Relaxed point defects in MgTi3N4 (C2/m)

Each is one defect in a periodic cell, named by the atoms that it adds and removes. Nearby atoms may have rearranged, and its site needn't be the most stable one. Unless it was free, the lattice is the bulk crystal's, which may come from another functional.

One N vacancy (Mg10N39Ti30), relaxed in r2SCAN:
79
Lattice="-4.0777 7.4864 -5.1083 -4.0777 -7.4864 -5.1083 -9.9716 0 0.004" pbc="T T T"
Mg -8.154 0 -10.202
N -14.568 0 -9.546
Ti -15.805 -1.583 -8.997
Ti -10.898 0 -8.951
Ti -15.805 1.583 -8.997
N -12.224 -1.498 -8.276
N -12.224 1.498 -8.276
Ti -13.622 0 -7.658
Ti -13.588 -2.995 -7.64
Ti -8.688 -1.578 -7.646
Ti -8.688 1.578 -7.646
Ti -13.588 2.995 -7.64
N -14.969 -4.49 -7.04
N -9.98 -2.997 -7.034
N -14.976 -1.493 -7.043
N -9.969 0 -7.048
N -14.976 1.493 -7.043
N -9.98 2.997 -7.034
N -14.969 4.49 -7.04
Ti -11.301 -4.463 -6.41
Ti -6.322 -2.971 -6.385
Ti -11.306 -1.471 -6.373
Ti -11.306 1.471 -6.373
Ti -6.322 2.971 -6.385
Ti -11.301 4.463 -6.41
Ti -6.296 0 -6.307
N -12.641 -5.993 -5.758
N -7.664 -4.486 -5.778
N -12.653 -2.994 -5.765
N -7.66 -1.49 -5.789
N -12.654 0 -5.771
N -7.66 1.49 -5.789
N -12.653 2.994 -5.765
N -7.664 4.486 -5.778
N -12.641 5.993 -5.758
Mg -9.052 -5.988 -5.114
Mg -14.048 -4.496 -5.104
Mg -9.064 -2.989 -5.093
Mg -14.042 -1.502 -5.102
Mg -9.057 0 -5.119
Mg -14.042 1.502 -5.102
Mg -9.064 2.989 -5.093
Mg -14.048 4.496 -5.104
Mg -9.052 5.988 -5.114
N -5.474 0 -4.456
N -5.47 -5.993 -4.437
N -10.459 -4.483 -4.434
N -5.484 -2.994 -4.441
N -10.47 -1.491 -4.439
N -10.47 1.491 -4.439
N -5.484 2.994 -4.441
N -10.459 4.483 -4.434
N -5.47 5.993 -4.437
Ti -6.822 -4.479 -3.846
Ti -11.824 -2.982 -3.831
Ti -6.827 -1.495 -3.827
Ti -11.792 0 -3.823
Ti -6.827 1.495 -3.827
Ti -11.824 2.982 -3.831
Ti -6.822 4.479 -3.846
N -3.157 -4.509 -3.181
N -8.153 -2.994 -3.175
N -3.159 -1.489 -3.169
N -8.147 0 -3.171
N -3.159 1.489 -3.169
N -8.153 2.994 -3.175
N -3.157 4.509 -3.181
Ti -4.514 -3 -2.552
Ti -4.533 0 -2.554
Ti -4.514 3 -2.552
Ti -9.504 -1.491 -2.543
Ti -9.504 1.491 -2.543
N -5.901 -1.49 -1.936
N -10.888 0 -1.925
N -5.901 1.49 -1.936
Ti -2.242 -1.502 -1.255
Ti -7.245 0 -1.251
Ti -2.242 1.502 -1.255
N -3.585 0 -0.661
